Relaxed surfaces of AuMg2InTe4 (I-42m)

Miller indices refer to the conventional cell with roughly a = 6.5 Å, c = 12.8 Å. A slab's termination, or an adsorbate's site, needn't be the most stable one. Unless it was free, the lattice is the bulk crystal's, which may come from another functional.

A (102) slab (4 Au, 4 In, 8 Mg and 16 Te atoms), relaxed in r2SCAN+rVV10 with the first 16 atoms held:
32
Lattice="6.449 0 0 0 18.1018 0 0 0 21.1639" pbc="T T F"
Te 4.814 11.327 9.432
Te 4.859 15.858 9.438
Au 0 0 9.451
Te 4.859 2.244 9.464
Mg 0 4.525 9.451
Te 4.814 6.775 9.469
In 0 9.051 9.451
Mg 0 13.576 9.451
Mg 3.225 2.228 11.713
Te 1.635 4.509 11.7
Au 3.225 6.753 11.713
Te 1.635 8.998 11.726
Mg 3.225 11.279 11.713
Te 1.59 13.528 11.731
In 3.225 15.804 11.713
Te 1.59 18.08 11.695
Te 1.285 13.595 7.012
Te 1.319 18.081 6.971
Te 1.429 4.515 7.056
Te 1.38 9.12 7.054
In 2.632 2.162 7.827
Mg 2.684 6.895 7.784
Mg 2.634 15.765 7.805
Au 2.601 11.466 7.914
In 5.856 4.591 13.337
Au 5.826 13.389 13.25
Mg 5.858 9.09 13.359
Mg 5.908 17.96 13.38
Te 4.653 2.238 14.107
Te 4.605 15.736 14.11
Te 4.543 6.774 14.193
Te 4.509 11.26 14.152

A (102) slab with O added as an adsorbate (4 Au, 4 In, 8 Mg, 1 O and 16 Te atoms), relaxed in r2SCAN+rVV10 with the first 16 atoms held:
33
Lattice="6.449 0 0 0 18.1018 0 0 0 21.1639" pbc="T T F"
Te 1.319 18.081 5.721
Te 1.429 4.515 5.806
Te 1.38 9.12 5.804
Te 1.285 13.595 5.762
Mg 2.684 6.895 6.534
In 2.632 2.162 6.577
Mg 2.634 15.765 6.555
Au 2.601 11.466 6.664
Au 0 0 8.201
Te 4.859 2.244 8.214
Mg 0 4.525 8.201
Te 4.814 6.775 8.219
In 0 9.051 8.201
Te 4.814 11.327 8.182
Mg 0 13.576 8.201
Te 4.859 15.858 8.188
Te 1.739 18.051 10.337
Te 1.651 4.685 10.41
Mg 3.153 2.304 10.525
Te 1.591 8.806 10.502
Mg 3.222 11.119 10.476
Te 1.608 13.471 10.53
In 3.359 15.656 10.594
Au 3.965 6.733 10.752
O 4.404 10.356 11.765
Mg 5.981 0.063 11.903
In 5.811 4.81 11.966
Mg 5.806 9.121 12.103
Au 5.984 13.545 12.241
Te 4.737 2.393 12.792
Te 4.785 15.966 12.926
Te 4.63 6.879 13.324
Te 4.763 11.546 13.386

A (102) slab with O added as an adsorbate (4 Au, 4 In, 8 Mg, 1 O and 16 Te atoms), relaxed in r2SCAN+rVV10 with the first 16 atoms held:
33
Lattice="6.449 0 0 0 18.1018 0 0 0 21.1639" pbc="T T F"
Te 1.319 18.081 5.721
Te 1.429 4.515 5.806
Te 1.38 9.12 5.804
Te 1.285 13.595 5.762
Mg 2.684 6.895 6.534
In 2.632 2.162 6.577
Mg 2.634 15.765 6.555
Au 2.601 11.466 6.664
Au 0 0 8.201
Te 4.859 2.244 8.214
Mg 0 4.525 8.201
Te 4.814 6.775 8.219
In 0 9.051 8.201
Te 4.814 11.327 8.182
Mg 0 13.576 8.201
Te 4.859 15.858 8.188
Te 1.733 18.085 10.346
Te 1.673 4.711 10.398
Te 1.736 8.853 10.438
Mg 3.19 2.321 10.531
Mg 3.256 11.265 10.537
Te 1.468 13.455 10.542
In 3.266 15.608 10.553
Au 4.008 6.835 10.763
In 5.837 4.877 11.956
Mg 6.003 9.084 12.09
Au 5.72 13.538 12.114
Mg 6.234 0.321 12.202
Te 4.713 2.52 12.833
Te 4.604 11.203 12.909
Te 4.371 15.532 13.127
O 5.409 17.128 13.191
Te 4.702 6.951 13.329

A (102) slab with S added as an adsorbate (4 Au, 4 In, 8 Mg, 1 S and 16 Te atoms), relaxed in r2SCAN+rVV10 with the first 16 atoms held:
33
Lattice="6.449 0 0 0 18.1018 0 0 0 21.1639" pbc="T T F"
Te 1.319 18.081 5.721
Te 1.429 4.515 5.806
Te 1.38 9.12 5.804
Te 1.285 13.595 5.762
Mg 2.684 6.895 6.534
In 2.632 2.162 6.577
Mg 2.634 15.765 6.555
Au 2.601 11.466 6.664
Au 0 0 8.201
Te 4.859 2.244 8.214
Mg 0 4.525 8.201
Te 4.814 6.775 8.219
In 0 9.051 8.201
Te 4.814 11.327 8.182
Mg 0 13.576 8.201
Te 4.859 15.858 8.188
Te 1.692 4.669 10.389
Te 1.705 18.074 10.35
Mg 3.179 2.301 10.531
Te 1.611 8.817 10.462
Mg 3.166 11.218 10.469
Te 1.563 13.533 10.53
In 3.305 15.691 10.533
Au 4.118 6.698 10.78
Mg 5.956 18.079 11.933
In 5.928 4.697 12.034
Mg 5.944 9.116 12.235
Au 6.05 13.725 12.441
S 3.879 10.384 12.624
Te 4.749 2.311 12.811
Te 4.634 15.928 12.938
Te 4.753 6.782 13.339
Te 5.778 11.457 13.783

A (102) slab with S added as an adsorbate (4 Au, 4 In, 8 Mg, 1 S and 16 Te atoms), relaxed in r2SCAN+rVV10 with the first 16 atoms held:
33
Lattice="6.449 0 0 0 18.1018 0 0 0 21.1639" pbc="T T F"
Te 1.319 18.081 5.721
Te 1.429 4.515 5.806
Te 1.38 9.12 5.804
Te 1.285 13.595 5.762
Mg 2.684 6.895 6.534
In 2.632 2.162 6.577
Mg 2.634 15.765 6.555
Au 2.601 11.466 6.664
Au 0 0 8.201
Te 4.859 2.244 8.214
Mg 0 4.525 8.201
Te 4.814 6.775 8.219
In 0 9.051 8.201
Te 4.814 11.327 8.182
Mg 0 13.576 8.201
Te 4.859 15.858 8.188
Te 1.654 4.688 10.34
Te 1.731 8.858 10.44
Te 1.715 18.083 10.359
Mg 3.159 2.327 10.529
Mg 3.303 11.299 10.577
Te 1.516 13.502 10.566
In 3.294 15.646 10.556
Au 3.925 6.789 10.744
Mg 5.949 0.099 11.932
In 5.79 4.979 11.88
Au 5.699 13.477 12.184
Mg 6.063 8.828 12.287
Te 4.763 2.533 12.777
Te 4.721 11.125 12.909
Te 4.738 15.93 12.884
Te 3.768 7.005 13.337
S 6.222 6.728 13.702

A (102) slab with S added as an adsorbate (4 Au, 4 In, 8 Mg, 1 S and 16 Te atoms), relaxed in r2SCAN+rVV10 with the first 16 atoms held:
33
Lattice="6.449 0 0 0 18.1018 0 0 0 21.1639" pbc="T T F"
Te 1.319 18.081 5.721
Te 1.429 4.515 5.806
Te 1.38 9.12 5.804
Te 1.285 13.595 5.762
Mg 2.684 6.895 6.534
In 2.632 2.162 6.577
Mg 2.634 15.765 6.555
Au 2.601 11.466 6.664
Au 0 0 8.201
Te 4.859 2.244 8.214
Mg 0 4.525 8.201
Te 4.814 6.775 8.219
In 0 9.051 8.201
Te 4.814 11.327 8.182
Mg 0 13.576 8.201
Te 4.859 15.858 8.188
Te 1.523 0.084 10.386
Te 1.793 4.619 10.374
Te 1.716 13.655 10.385
Te 1.682 8.861 10.462
Mg 3.225 11.267 10.517
Mg 3.315 2.2 10.648
In 3.311 16.034 10.554
Au 4.146 6.739 10.789
Au 6.265 12.635 11.826
Mg 5.872 8.948 12.045
In 6.089 4.571 12.103
Te 4.962 2.209 12.912
Mg 0.263 17.965 12.865
Te 4.511 11.133 12.963
Te 4.158 16.264 13.232
Te 4.821 6.686 13.332
S 2.431 17.741 14.059

A (102) slab with S added as an adsorbate (4 Au, 4 In, 8 Mg, 1 S and 16 Te atoms), relaxed in r2SCAN+rVV10 with the first 16 atoms held:
33
Lattice="6.449 0 0 0 18.1018 0 0 0 21.1639" pbc="T T F"
Te 1.319 18.081 5.721
Te 1.429 4.515 5.806
Te 1.38 9.12 5.804
Te 1.285 13.595 5.762
Mg 2.684 6.895 6.534
In 2.632 2.162 6.577
Mg 2.634 15.765 6.555
Au 2.601 11.466 6.664
Au 0 0 8.201
Te 4.859 2.244 8.214
Mg 0 4.525 8.201
Te 4.814 6.775 8.219
In 0 9.051 8.201
Te 4.814 11.327 8.182
Mg 0 13.576 8.201
Te 4.859 15.858 8.188
Te 1.659 4.586 10.28
Te 1.877 8.928 10.306
Te 1.713 18.078 10.366
In 3.277 15.66 10.547
Mg 3.216 2.293 10.558
Mg 3.401 11.368 10.595
Te 1.526 13.485 10.574
Au 3.777 6.748 10.79
In 5.786 5.086 11.816
Mg 5.971 0.099 11.981
Au 5.684 13.407 12.205
Mg 6.392 8.938 12.275
Te 4.84 2.57 12.772
Te 4.774 11.022 12.947
Te 4.752 15.882 12.866
Te 2.994 6.703 13.337
S 0.545 6.801 13.386

A (102) slab with S added as an adsorbate (4 Au, 4 In, 8 Mg, 1 S and 16 Te atoms, net moment 1.3 μB), relaxed in r2SCAN+rVV10 with the first 16 atoms held:
33
Lattice="6.449 0 0 0 18.1018 0 0 0 21.1639" pbc="T T F"
Te 1.319 18.081 5.721
Te 1.429 4.515 5.806
Te 1.38 9.12 5.804
Te 1.285 13.595 5.762
Mg 2.684 6.895 6.534
In 2.632 2.162 6.577
Mg 2.634 15.765 6.555
Au 2.601 11.466 6.664
Au 0 0 8.201
Te 4.859 2.244 8.214
Mg 0 4.525 8.201
Te 4.814 6.775 8.219
In 0 9.051 8.201
Te 4.814 11.327 8.182
Mg 0 13.576 8.201
Te 4.859 15.858 8.188
Te 1.743 4.786 10.278
Te 1.69 17.982 10.286
Te 1.776 8.853 10.381
Mg 3.258 11.227 10.542
Te 1.637 13.565 10.53
In 3.432 15.82 10.62
Au 4.298 6.76 10.837
Mg 2.847 2.323 10.943
Mg 6.034 8.695 12.008
Au 5.92 13.52 12.16
In 0.026 4.193 12.428
Mg 0.065 0.4 12.478
Te 4.954 11.142 12.726
Te 5.111 15.952 12.831
Te 4.537 2.257 13.105
S 1.506 2.295 13.201
Te 5.046 6.481 13.333

A (102) slab (4 Au, 4 In, 8 Mg and 16 Te atoms), relaxed in r2SCAN+rVV10 with the first 16 atoms held:
32
Lattice="6.449 0 0 0 18.1018 0 0 0 21.1639" pbc="T T F"
Te 1.319 18.081 5.721
Te 1.429 4.515 5.806
Te 1.38 9.12 5.804
Te 1.285 13.595 5.762
Mg 2.684 6.895 6.534
In 2.632 2.162 6.577
Mg 2.634 15.765 6.555
Au 2.601 11.466 6.664
Au 0 0 8.201
Te 4.859 2.244 8.214
Mg 0 4.525 8.201
Te 4.814 6.775 8.219
In 0 9.051 8.201
Te 4.814 11.327 8.182
Mg 0 13.576 8.201
Te 4.859 15.858 8.188
Te 1.717 18.064 10.344
Te 1.678 4.712 10.395
Mg 3.14 2.312 10.507
Te 1.726 8.865 10.452
Mg 3.234 11.304 10.532
Te 1.484 13.518 10.557
In 3.296 15.632 10.554
Au 4.046 6.809 10.775
Mg 5.939 18.089 11.885
In 5.849 4.759 11.96
Mg 5.968 9.078 12.095
Au 5.682 13.513 12.13
Te 4.735 2.356 12.766
Te 4.578 11.233 12.915
Te 4.677 15.914 12.918
Te 4.741 6.849 13.337
